Relaxed structures from a DFT study of an O dangling bond (backed by one Si) near the interface of SiO2 on Si(001) under 1.5% biaxial tension

They can include metastable forms and reference structures, such as a clean host or a free molecule. Learned potentials proposed many of the starting structures, and made any amorphous part.

A periodic cell (H5O69Si133, net moment 1 μB), relaxed in r2SCAN:
207
Lattice="11.0519 0 0 0 11.0519 0 0.5807 0.1501 29.684" pbc="T T T"
O 2.855 8.326 0.158
O 8.438 2.753 0.279
Si 4.454 4.173 0.598
Si 1.695 7.218 0.578
Si 3.985 9.457 0.608
Si 1.309 1.289 0.676
Si 7.581 7.506 0.745
Si 9.296 9.25 0.697
Si 7.352 1.605 0.768
Si 9.542 3.837 0.868
Si 2.874 5.506 1.822
Si 2.863 0.032 1.947
Si 0.091 8.331 1.936
Si 5.669 8.338 1.907
Si 5.743 2.821 2.03
Si 8.42 5.613 1.971
Si 0.056 2.65 2.139
Si 8.43 11.011 2.058
Si 4.292 6.875 3.22
Si 4.287 1.405 3.286
Si 1.512 4.15 3.269
Si 9.859 6.897 3.337
Si 1.471 9.709 3.306
Si 7.06 4.232 3.369
Si 6.953 9.715 3.359
Si 9.781 1.288 3.467
Si 2.897 2.783 4.641
Si 2.896 8.281 4.589
Si 8.406 8.296 4.645
Si 5.62 0.044 4.708
Si 8.416 2.782 4.703
Si 0.168 5.516 4.681
Si 5.632 5.561 4.687
Si 0.142 11.012 4.767
Si 1.523 1.399 6.022
Si 7.02 1.415 6.04
Si 9.826 4.141 6.027
Si 4.265 4.16 6.014
Si 1.542 6.916 5.998
Si 7.034 6.931 6.018
Si 9.775 9.644 6.049
Si 4.243 9.668 5.994
Si 5.647 2.792 7.377
Si 11.192 2.761 7.389
Si 2.901 5.541 7.379
Si 8.425 5.527 7.351
Si 5.643 8.314 7.364
Si 11.186 8.269 7.361
Si 2.884 11.053 7.362
Si 8.408 11.066 7.38
Si 4.264 1.398 8.691
Si 9.797 1.385 8.738
Si 1.525 4.145 8.72
Si 7.048 4.16 8.716
Si 4.283 6.926 8.731
Si 9.811 6.89 8.702
Si 1.496 9.671 8.704
Si 7.014 9.696 8.721
Si 8.412 8.277 10.022
Si 2.916 2.769 10.069
Si 8.412 2.778 10.088
Si 5.681 5.54 10.072
Si 11.187 5.511 10.059
Si 2.882 8.313 10.071
Si 11.183 11.04 10.074
Si 5.626 11.098 10.056
Si 1.541 1.373 11.401
Si 6.982 1.423 11.425
Si 4.31 4.153 11.418
Si 9.816 4.153 11.431
Si 1.52 6.883 11.398
Si 7.063 6.919 11.419
Si 9.772 9.638 11.377
Si 4.248 9.735 11.408
Si 11.224 2.748 12.726
Si 11.13 8.216 12.712
Si 5.656 8.347 12.686
Si 8.342 11.012 12.674
Si 2.947 5.537 12.753
Si 8.445 5.538 12.803
Si 2.889 11.089 12.832
Si 5.651 2.819 12.858
Si 9.748 1.333 13.918
Si 1.45 9.581 14.007
Si 1.58 4.124 14.072
Si 4.332 6.997 14.057
Si 6.99 9.673 14.098
Si 4.27 1.441 14.243
Si 7.074 4.219 14.213
Si 9.813 6.894 14.196
Si 11.038 10.919 15.243
Si 8.524 2.713 15.378
Si 11.271 5.457 15.446
Si 2.854 8.288 15.382
Si 5.829 5.844 15.494
Si 8.379 8.323 15.476
Si 5.674 11.07 15.516
Si 3.088 3.039 15.595
O 1.05 0.9 15.945
Si 10.28 3.682 16.632
Si 4.262 4.712 16.708
Si 1.808 6.648 16.745
Si 4.092 9.758 16.71
Si 9.522 9.906 16.736
Si 7.39 1.167 16.752
Si 0.846 2.035 17.088
O 2.358 2.644 17.058
Si 7.013 7.232 17.061
O 3.044 5.689 17.259
O 8.47 11.073 17.252
H 3.187 10.687 17.447
O 5.09 4.054 17.945
O 6.859 2.052 18.013
H 9.867 4.07 17.994
O 1.037 7.297 18.024
O 10.125 9.111 18.037
Si 5.489 8.654 18.185
O 0.375 1.249 18.413
Si 6.405 3.463 18.678
O 7.642 4.532 18.655
O 9.659 6.548 18.731
Si 10.733 7.78 18.764
Si 8.088 6.093 18.922
O 6.111 9.94 19.012
O 4.891 7.623 19.317
Si 11.153 1.213 20.01
O 5.956 3.161 20.177
O 9.543 1.126 20.297
O 11.142 8.232 20.258
O 4.863 0.777 20.538
O 7.826 6.35 20.512
Si 5.802 10.521 20.508
O 0.755 2.542 20.608
O 0.732 10.862 20.557
O 3.366 2.899 20.77
Si 4.667 7.774 20.929
Si 4.839 2.333 21.015
O 1.756 4.946 21.12
O 7.228 10.948 21.115
O 3.145 7.323 21.235
Si 11.113 9.541 21.221
O 5.025 9.324 21.301
Si 8.767 0.226 21.415
Si 1.927 3.318 21.456
O 9.553 9.867 21.536
O 5.655 6.821 21.773
Si 2.441 6.084 22.037
Si 7.12 6.181 21.974
O 5.373 2.503 22.537
O 7.052 4.629 22.454
O 0.836 9.211 22.59
O 8.843 1.034 22.801
O 3.63 5.328 22.83
O 1.813 2.955 22.987
O 1.421 6.714 23.123
O 7.879 7.036 23.127
Si 6.298 3.521 23.39
Si 0.73 8.046 23.707
O 10.241 7.725 24.005
O 7.328 2.604 24.249
Si 8.237 1.261 24.269
O 5.382 4.338 24.442
Si 4.029 5.216 24.375
Si 8.77 7.297 24.453
O 7.384 10.976 24.688
O 4.306 6.71 24.948
O 1.417 8.547 25.074
O 2.809 4.537 25.163
O 9.502 1.502 25.252
O 8.855 5.897 25.287
O 8.177 8.512 25.377
H 2.892 10.586 25.446
O 5.651 8.947 25.471
Si 7.089 9.694 25.649
O 0.836 2.759 25.866
Si 4.744 7.747 26.101
Si 2.257 9.45 26.121
Si 10.408 2.28 26.336
Si 2.12 3.646 26.291
O 9.591 3.648 26.726
Si 9.17 5.224 26.725
O 3.425 8.467 26.737
O 3.27 2.684 26.924
O 5.514 4.159 27.123
O 5.591 6.867 27.2
O 7.091 10.333 27.156
O 1.245 10.054 27.259
O 5.479 1.45 27.443
O 1.68 4.715 27.429
O 10.409 6.071 27.387
O 10.646 1.169 27.523
O 7.809 5.381 27.595
Si 4.695 2.856 27.654
Si 6.208 5.478 27.781
Si 6.273 0.235 28.175
Si 11.294 10.895 28.215
Si 0.628 5.575 28.271
O 10.157 9.882 28.817
O 1.445 6.804 28.958
H 7.872 7.4 29
O 5.215 10.348 28.983
O 7.331 0.95 29.171
O 4.481 3.175 29.243
H 2.429 2.348 29.345
O 11.065 4.582 29.381
O 5.894 5.409 29.387
O 1.019 0.301 29.565

A periodic cell (H5O69Si133, net moment 1 μB), relaxed in r2SCAN:
207
Lattice="11.0519 0 0 0 11.0519 0 0.5807 0.1501 29.684" pbc="T T T"
O 0.338 0.061 0.038
O 2.88 8.254 0.093
O 8.483 2.732 0.25
Si 1.725 7.106 0.433
Si 4.383 4.103 0.463
Si 4.002 9.394 0.54
Si 9.288 9.2 0.649
Si 1.322 1.219 0.652
Si 7.374 1.617 0.742
Si 9.651 3.801 0.734
Si 7.584 7.459 0.69
Si 2.893 5.465 1.789
Si 0.113 8.258 1.837
Si 8.479 5.568 1.873
Si 5.687 8.298 1.873
Si 2.895 11.026 1.907
Si 5.715 2.805 1.96
Si 8.448 10.985 2.02
Si 0.114 2.642 2.099
Si 4.304 1.37 3.246
Si 4.306 6.846 3.183
Si 1.481 9.651 3.237
Si 1.535 4.138 3.253
Si 7.071 4.216 3.277
Si 9.878 6.864 3.277
Si 6.966 9.694 3.322
Si 9.809 1.278 3.41
Si 2.92 2.758 4.616
Si 5.666 5.544 4.649
Si 2.909 8.255 4.565
Si 8.428 8.273 4.606
Si 5.638 0.024 4.685
Si 8.423 2.768 4.652
Si 0.178 5.503 4.658
Si 0.165 10.984 4.72
Si 1.538 1.38 5.999
Si 7.037 1.405 6.013
Si 4.29 4.146 5.984
Si 9.828 4.131 6
Si 1.551 6.904 5.982
Si 7.052 6.922 5.996
Si 9.79 9.633 6.015
Si 4.254 9.655 5.975
Si 8.44 5.524 7.347
Si 0.151 2.757 7.374
Si 5.666 2.785 7.365
Si 2.919 5.532 7.362
Si 0.147 8.267 7.35
Si 5.659 8.308 7.356
Si 2.904 11.047 7.36
Si 8.426 11.059 7.364
Si 4.286 1.399 8.698
Si 9.809 1.383 8.731
Si 1.533 4.154 8.721
Si 7.055 4.161 8.714
Si 4.289 6.925 8.724
Si 9.821 6.9 8.706
Si 1.503 9.674 8.701
Si 7.03 9.697 8.722
Si 8.429 8.291 10.044
Si 5.657 0.054 10.08
Si 2.925 2.775 10.075
Si 8.425 2.781 10.088
Si 5.689 5.547 10.075
Si 11.201 5.537 10.08
Si 2.888 8.319 10.073
Si 11.192 11.044 10.083
Si 1.54 1.386 11.414
Si 4.316 4.166 11.429
Si 9.814 4.168 11.434
Si 1.518 6.932 11.442
Si 7.066 6.932 11.432
Si 4.249 9.744 11.411
Si 9.785 9.659 11.418
Si 7.026 1.429 11.467
Si 11.215 2.768 12.737
Si 5.658 8.37 12.698
Si 2.951 5.561 12.765
Si 8.447 5.551 12.819
Si 11.146 8.287 12.805
Si 8.403 11.042 12.764
Si 2.896 11.104 12.843
Si 5.673 2.839 12.871
Si 9.815 1.38 14.048
Si 1.556 4.152 14.066
Si 4.333 7.02 14.07
Si 1.46 9.688 14.133
Si 6.979 9.698 14.129
Si 4.282 1.453 14.233
Si 7.083 4.236 14.25
Si 9.799 6.907 14.231
Si 2.865 8.303 15.413
Si 8.513 2.737 15.469
Si 3.046 3.028 15.548
Si 11.249 5.45 15.477
Si 5.796 5.842 15.516
Si 8.288 8.274 15.502
Si 11.006 10.947 15.474
Si 5.66 11.098 15.555
O 0.662 0.656 16.749
Si 10.262 3.704 16.736
Si 4.218 4.69 16.689
Si 1.791 6.655 16.748
Si 9.397 9.848 16.748
Si 7.349 1.194 16.848
Si 4.09 9.774 16.751
O 2.325 2.54 16.962
Si 6.951 7.212 17.111
O 3.003 5.663 17.261
O 8.409 11.062 17.302
Si 0.83 2.112 17.442
H 3.164 10.707 17.453
O 5.04 4.013 17.914
H 9.761 4.188 18.033
O 1.018 7.315 18.019
O 10.06 9.094 18.041
O 6.829 2.053 18.144
Si 5.461 8.681 18.256
O 9.652 6.531 18.704
Si 6.29 3.462 18.776
O 7.522 4.546 18.817
Si 10.707 7.782 18.762
O 0.756 1.98 19.049
Si 8.074 6.098 18.951
O 6.063 9.97 19.093
O 4.846 7.643 19.368
O 5.67 3.206 20.228
O 11.145 8.254 20.24
O 9.685 1.231 20.486
Si 11.325 1.37 20.477
O 7.916 6.478 20.524
Si 5.846 10.505 20.626
O 0.811 10.876 20.589
O 4.908 0.757 20.784
Si 4.691 7.73 20.994
O 7.316 10.954 21.118
Si 11.17 9.548 21.226
Si 4.87 2.297 21.312
O 3.174 7.227 21.304
O 5.095 9.269 21.396
Si 8.838 0.257 21.497
O 3.344 2.704 21.554
O 9.626 9.897 21.577
O 0.806 2.303 21.685
O 1.722 4.785 21.669
O 5.72 6.758 21.759
Si 7.227 6.229 21.981
Si 1.997 3.266 22.304
Si 2.536 6.06 22.267
O 7.301 4.654 22.392
O 0.911 9.172 22.571
O 5.698 2.514 22.681
O 8.879 1.021 22.9
O 3.821 5.34 22.914
O 7.921 7.115 23.145
O 1.605 6.786 23.371
Si 6.585 3.629 23.451
Si 0.788 8.111 23.785
O 2.097 3.29 23.911
O 10.298 7.742 24.023
Si 8.293 1.278 24.37
O 7.582 2.738 24.366
O 5.728 4.571 24.435
Si 4.332 5.392 24.433
Si 8.814 7.351 24.479
O 7.33 11.052 24.713
O 4.595 6.957 24.781
O 1.37 8.757 25.131
O 8.88 5.94 25.293
O 9.508 1.343 25.415
O 3.239 4.855 25.431
O 8.216 8.586 25.377
O 5.687 9.103 25.647
H 2.995 10.665 25.577
Si 2.159 3.583 25.684
Si 7.15 9.779 25.705
O 0.838 2.526 25.794
Si 4.809 7.824 26.116
Si 2.307 9.529 26.195
Si 10.453 2.231 26.389
O 3.279 2.655 26.566
O 9.628 3.635 26.679
Si 9.181 5.205 26.713
O 3.426 8.444 26.723
O 1.442 4.607 26.913
O 5.552 4.092 27.05
O 5.581 6.834 27.177
O 7.224 10.429 27.203
O 5.398 1.42 27.421
O 1.335 10.113 27.378
Si 4.587 2.844 27.467
O 10.361 6.062 27.457
O 7.8 5.34 27.556
O 10.66 1.2 27.671
Si 6.198 5.422 27.713
Si 0.697 5.416 28.038
Si 6.261 0.265 28.153
Si 11.293 10.894 28.282
O 1.612 6.576 28.797
O 10.147 9.826 28.775
H 7.844 7.372 28.95
O 5.245 10.294 28.932
O 4.298 3.218 29.066
O 7.262 1.013 29.18
H 2.393 2.147 29.194
O 11.224 4.416 29.232
O 5.868 5.346 29.323

A periodic cell (H5O69Si133, charge -1), relaxed in HSE06:
207
Lattice="11.0519 0 0 0 11.0519 0 0.5807 0.1501 29.684" pbc="T T T"
O 0.381 0.083 0.014
O 2.884 8.251 0.125
O 8.472 2.735 0.284
Si 4.391 4.11 0.501
Si 1.732 7.101 0.483
Si 3.999 9.393 0.586
Si 1.331 1.221 0.712
Si 9.309 9.213 0.703
Si 7.37 1.613 0.785
Si 9.637 3.797 0.783
Si 7.604 7.471 0.752
Si 2.901 5.468 1.808
Si 8.483 5.566 1.911
Si 0.122 8.252 1.86
Si 5.687 8.303 1.9
Si 2.89 11.011 1.949
Si 5.715 2.801 1.977
Si 8.445 10.991 2.043
Si 0.097 2.636 2.132
Si 4.311 6.844 3.215
Si 4.302 1.37 3.274
Si 1.538 4.132 3.272
Si 7.068 4.213 3.309
Si 9.884 6.863 3.306
Si 1.478 9.641 3.281
Si 6.968 9.696 3.347
Si 9.804 1.27 3.453
Si 2.919 2.757 4.627
Si 2.911 8.248 4.579
Si 8.429 8.273 4.613
Si 5.639 0.024 4.699
Si 8.419 2.765 4.665
Si 0.184 5.499 4.67
Si 5.666 5.539 4.663
Si 0.163 10.982 4.739
Si 1.54 1.379 6.014
Si 7.036 1.404 6.029
Si 4.289 4.143 6
Si 9.828 4.128 6.009
Si 1.554 6.898 5.998
Si 7.054 6.92 6.007
Si 9.788 9.628 6.031
Si 4.254 9.652 5.987
Si 8.441 5.522 7.345
Si 0.145 8.263 7.349
Si 0.151 2.755 7.373
Si 5.664 2.783 7.366
Si 2.919 5.527 7.365
Si 5.662 8.306 7.354
Si 2.905 11.045 7.359
Si 8.425 11.056 7.365
Si 4.287 1.395 8.699
Si 9.809 1.38 8.73
Si 1.532 4.151 8.722
Si 7.057 4.158 8.711
Si 4.29 6.923 8.724
Si 9.822 6.895 8.706
Si 1.503 9.671 8.698
Si 7.03 9.695 8.723
Si 8.43 8.287 10.032
Si 5.656 0.052 10.071
Si 2.924 2.771 10.063
Si 8.424 2.777 10.077
Si 5.69 5.545 10.062
Si 11.201 5.534 10.072
Si 2.886 8.317 10.061
Si 11.192 11.041 10.071
Si 1.541 1.381 11.4
Si 4.317 4.163 11.414
Si 9.813 4.164 11.421
Si 1.519 6.93 11.432
Si 7.066 6.929 11.417
Si 4.247 9.742 11.399
Si 9.787 9.655 11.404
Si 7.027 1.425 11.456
Si 11.216 2.765 12.713
Si 2.955 5.558 12.744
Si 5.656 8.366 12.674
Si 8.403 11.036 12.743
Si 8.445 5.548 12.796
Si 11.147 8.287 12.787
Si 2.895 11.102 12.825
Si 5.671 2.836 12.851
Si 9.817 1.377 14.021
Si 1.559 4.147 14.038
Si 4.335 7.017 14.049
Si 1.461 9.688 14.118
Si 6.976 9.691 14.104
Si 4.279 1.451 14.213
Si 7.081 4.235 14.224
Si 9.795 6.904 14.205
Si 8.513 2.735 15.429
Si 11.25 5.448 15.436
Si 2.867 8.299 15.39
Si 3.038 3.022 15.527
Si 5.794 5.838 15.494
Si 8.28 8.265 15.477
Si 11.002 10.949 15.451
Si 5.66 11.093 15.524
O 0.639 0.656 16.737
Si 10.258 3.708 16.693
Si 4.21 4.687 16.659
Si 1.786 6.649 16.712
Si 4.098 9.766 16.727
Si 9.389 9.846 16.71
Si 7.348 1.193 16.803
O 2.31 2.53 16.935
Si 6.949 7.204 17.097
O 2.997 5.66 17.229
O 8.403 11.06 17.262
Si 0.814 2.115 17.415
H 3.172 10.695 17.432
O 5.038 4.02 17.886
H 9.749 4.207 17.981
O 1 7.301 17.979
O 10.05 9.082 17.998
O 6.825 2.062 18.092
Si 5.463 8.675 18.24
Si 6.287 3.459 18.739
O 9.643 6.535 18.706
Si 10.701 7.782 18.726
O 7.517 4.542 18.797
Si 8.069 6.091 18.945
O 0.726 1.995 19.025
O 6.065 9.962 19.077
O 4.855 7.647 19.362
O 5.664 3.19 20.187
O 11.159 8.275 20.191
O 9.678 1.263 20.502
Si 11.318 1.394 20.462
O 7.913 6.447 20.524
Si 5.841 10.51 20.6
O 0.796 10.899 20.565
O 4.889 0.752 20.745
Si 4.7 7.739 20.985
O 7.303 10.981 21.093
Si 11.156 9.562 21.18
Si 4.867 2.29 21.275
O 3.188 7.231 21.294
O 5.094 9.281 21.381
Si 8.828 0.26 21.478
O 3.353 2.718 21.54
O 9.603 9.894 21.497
O 0.821 2.32 21.663
O 1.734 4.793 21.678
O 5.738 6.788 21.762
Si 7.232 6.23 21.987
Si 2.01 3.272 22.307
Si 2.537 6.078 22.265
O 7.271 4.66 22.41
O 0.872 9.192 22.538
O 5.714 2.486 22.632
O 8.88 0.96 22.91
O 3.819 5.377 22.927
O 7.95 7.101 23.147
O 1.589 6.821 23.337
Si 6.564 3.6 23.437
Si 0.782 8.146 23.766
O 2.114 3.274 23.908
O 10.3 7.778 24.045
O 7.577 2.713 24.33
Si 8.294 1.259 24.371
O 5.669 4.486 24.431
Si 4.319 5.374 24.449
Si 8.822 7.359 24.494
O 7.329 11.048 24.743
O 4.645 6.915 24.821
O 1.403 8.81 25.08
O 8.907 5.955 25.31
O 9.514 1.359 25.401
O 3.189 4.879 25.426
O 8.202 8.587 25.383
H 3.025 10.679 25.631
Si 2.158 3.586 25.718
O 5.682 9.089 25.663
Si 7.137 9.777 25.735
O 0.836 2.543 25.79
Si 4.815 7.807 26.145
Si 2.312 9.533 26.2
Si 10.455 2.233 26.391
O 3.3 2.672 26.572
O 9.629 3.635 26.676
Si 9.196 5.209 26.729
O 3.413 8.421 26.707
O 1.461 4.58 26.977
O 5.553 4.114 27.065
O 5.584 6.843 27.225
O 7.193 10.429 27.226
O 1.312 10.09 27.364
O 5.402 1.437 27.459
Si 4.597 2.864 27.495
O 10.385 6.046 27.469
O 10.668 1.184 27.648
O 7.807 5.352 27.554
Si 6.209 5.428 27.749
Si 0.706 5.4 28.091
Si 6.253 0.274 28.198
Si 11.301 10.891 28.294
O 1.615 6.559 28.846
O 10.162 9.84 28.821
H 7.877 7.376 29.01
O 5.235 10.313 28.978
O 4.301 3.249 29.078
O 7.268 1.01 29.209
H 2.451 2.188 29.307
O 11.203 4.414 29.272
O 5.896 5.336 29.351

A periodic cell (H5O69Si133, charge -1), relaxed in HSE06:
207
Lattice="11.0519 0 0 0 11.0519 0 0.5807 0.1501 29.684" pbc="T T T"
O 2.865 8.318 0.189
O 8.43 2.757 0.318
Si 4.463 4.177 0.614
Si 1.707 7.208 0.606
Si 3.988 9.454 0.637
Si 1.315 1.286 0.704
Si 9.312 9.257 0.729
Si 7.35 1.604 0.801
Si 7.595 7.511 0.791
Si 9.533 3.838 0.907
Si 2.888 5.507 1.841
Si 5.673 8.339 1.93
Si 2.857 0.018 1.972
Si 5.737 2.817 2.046
Si 8.42 5.611 2.008
Si 0.099 8.321 1.953
Si 8.432 11.012 2.078
Si 0.053 2.646 2.156
Si 4.298 6.875 3.244
Si 4.282 1.401 3.304
Si 1.517 4.146 3.283
Si 1.47 9.699 3.332
Si 7.052 4.229 3.394
Si 9.863 6.896 3.36
Si 6.956 9.716 3.378
Si 9.783 1.285 3.491
Si 2.895 2.78 4.65
Si 2.898 8.276 4.601
Si 5.62 0.043 4.717
Si 8.415 2.779 4.71
Si 0.173 5.512 4.689
Si 5.629 5.557 4.702
Si 8.407 8.295 4.652
Si 0.141 11.008 4.779
Si 1.523 1.396 6.032
Si 7.019 1.414 6.048
Si 9.826 4.138 6.032
Si 4.262 4.157 6.026
Si 1.544 6.911 6.009
Si 7.035 6.929 6.027
Si 4.243 9.665 6.003
Si 9.773 9.641 6.058
Si 8.425 5.525 7.349
Si 5.645 2.79 7.375
Si 11.19 2.759 7.387
Si 2.899 5.538 7.381
Si 5.643 8.312 7.363
Si 11.183 8.265 7.358
Si 2.884 11.051 7.361
Si 8.406 11.064 7.379
Si 4.264 1.395 8.689
Si 9.795 1.383 8.735
Si 1.521 4.143 8.72
Si 7.047 4.157 8.712
Si 4.281 6.924 8.729
Si 9.81 6.887 8.699
Si 1.494 9.668 8.699
Si 7.012 9.694 8.719
Si 11.184 5.51 10.049
Si 8.41 8.275 10.01
Si 5.625 11.096 10.046
Si 2.914 2.766 10.056
Si 8.409 2.775 10.076
Si 5.679 5.538 10.058
Si 2.878 8.311 10.059
Si 11.181 11.037 10.061
Si 1.539 1.369 11.385
Si 6.981 1.418 11.416
Si 4.309 4.15 11.402
Si 9.811 4.152 11.415
Si 1.517 6.883 11.388
Si 7.06 6.917 11.404
Si 9.771 9.635 11.363
Si 4.243 9.733 11.393
Si 11.22 2.747 12.698
Si 2.947 5.535 12.731
Si 11.127 8.218 12.697
Si 5.649 8.344 12.662
Si 8.343 11.006 12.657
Si 5.647 2.817 12.837
Si 8.439 5.536 12.779
Si 2.886 11.086 12.81
Si 9.752 1.332 13.895
Si 1.575 4.121 14.041
Si 4.33 6.995 14.035
Si 1.449 9.585 13.992
Si 6.982 9.666 14.074
Si 4.264 1.437 14.219
Si 7.068 4.219 14.187
Si 9.803 6.892 14.171
Si 11.028 10.916 15.225
Si 8.52 2.712 15.339
Si 11.267 5.455 15.403
Si 2.854 8.285 15.358
Si 5.823 5.84 15.47
Si 8.354 8.305 15.452
Si 5.67 11.066 15.485
Si 3.071 3.033 15.563
O 1.02 0.872 15.978
Si 10.274 3.684 16.586
Si 7.386 1.168 16.712
Si 4.251 4.704 16.672
Si 1.799 6.642 16.708
Si 4.098 9.751 16.687
Si 9.5 9.892 16.692
O 2.343 2.641 17.019
Si 0.83 2.04 17.087
Si 7.001 7.218 17.053
O 3.035 5.684 17.214
O 8.459 11.069 17.202
H 3.192 10.682 17.414
O 5.091 4.051 17.898
H 9.842 4.098 17.933
O 6.857 2.06 17.965
O 1.015 7.285 17.979
O 10.111 9.093 17.982
Si 5.482 8.649 18.175
O 11.408 1.318 18.434
O 7.629 4.527 18.641
Si 6.392 3.458 18.65
O 9.646 6.551 18.719
Si 10.723 7.779 18.73
Si 8.084 6.08 18.92
O 6.107 9.93 18.998
O 4.879 7.626 19.305
Si 11.156 1.257 20.039
O 5.93 3.147 20.138
O 11.144 8.255 20.207
O 9.541 1.148 20.317
O 4.864 0.769 20.512
O 7.837 6.321 20.512
Si 5.798 10.517 20.492
O 0.722 10.876 20.528
O 0.754 2.556 20.661
O 3.349 2.881 20.761
Si 4.66 7.774 20.919
Si 4.814 2.325 20.994
O 7.228 10.938 21.091
O 1.768 4.926 21.166
O 3.149 7.31 21.225
Si 11.109 9.555 21.182
O 5.016 9.326 21.282
Si 8.763 0.222 21.405
O 9.548 9.863 21.493
Si 1.94 3.286 21.571
O 5.68 6.85 21.753
Si 7.125 6.181 21.975
Si 2.444 6.076 22.05
O 5.394 2.482 22.499
O 7.021 4.639 22.466
O 0.821 9.218 22.552
O 8.828 0.986 22.812
O 3.66 5.398 22.86
O 1.919 2.951 23.066
O 1.423 6.741 23.12
O 7.902 7.023 23.126
Si 6.277 3.504 23.378
Si 0.733 8.073 23.687
O 10.247 7.759 24.013
O 7.325 2.598 24.227
Si 8.232 1.259 24.272
O 5.345 4.277 24.445
Si 4.03 5.213 24.395
Si 8.782 7.311 24.454
O 7.378 10.988 24.726
O 4.382 6.69 24.978
O 1.427 8.605 25.037
O 9.498 1.521 25.244
O 2.803 4.617 25.23
O 8.884 5.922 25.301
O 8.169 8.522 25.371
O 5.653 8.955 25.519
H 2.922 10.608 25.49
Si 7.088 9.702 25.676
O 0.842 2.759 25.881
Si 4.753 7.74 26.13
Si 2.262 9.461 26.12
Si 10.412 2.283 26.329
Si 2.123 3.652 26.296
O 9.597 3.654 26.721
Si 9.187 5.232 26.732
O 3.409 8.448 26.726
O 3.29 2.7 26.916
O 5.54 4.164 27.14
O 7.09 10.34 27.184
O 5.589 6.876 27.251
O 1.238 10.046 27.257
O 10.426 6.062 27.408
O 10.638 1.156 27.505
O 5.48 1.458 27.479
O 1.665 4.67 27.477
O 7.821 5.4 27.592
Si 4.704 2.87 27.662
Si 6.223 5.484 27.803
Si 6.274 0.241 28.206
Si 11.298 10.899 28.215
Si 0.633 5.559 28.303
O 10.175 9.89 28.849
O 1.463 6.779 28.988
H 7.895 7.394 29.047
O 5.221 10.353 29.019
O 7.328 0.952 29.203
O 4.476 3.203 29.245
H 2.479 2.358 29.411
O 11.046 4.599 29.424
O 5.923 5.399 29.409
O 1.038 0.329 29.543
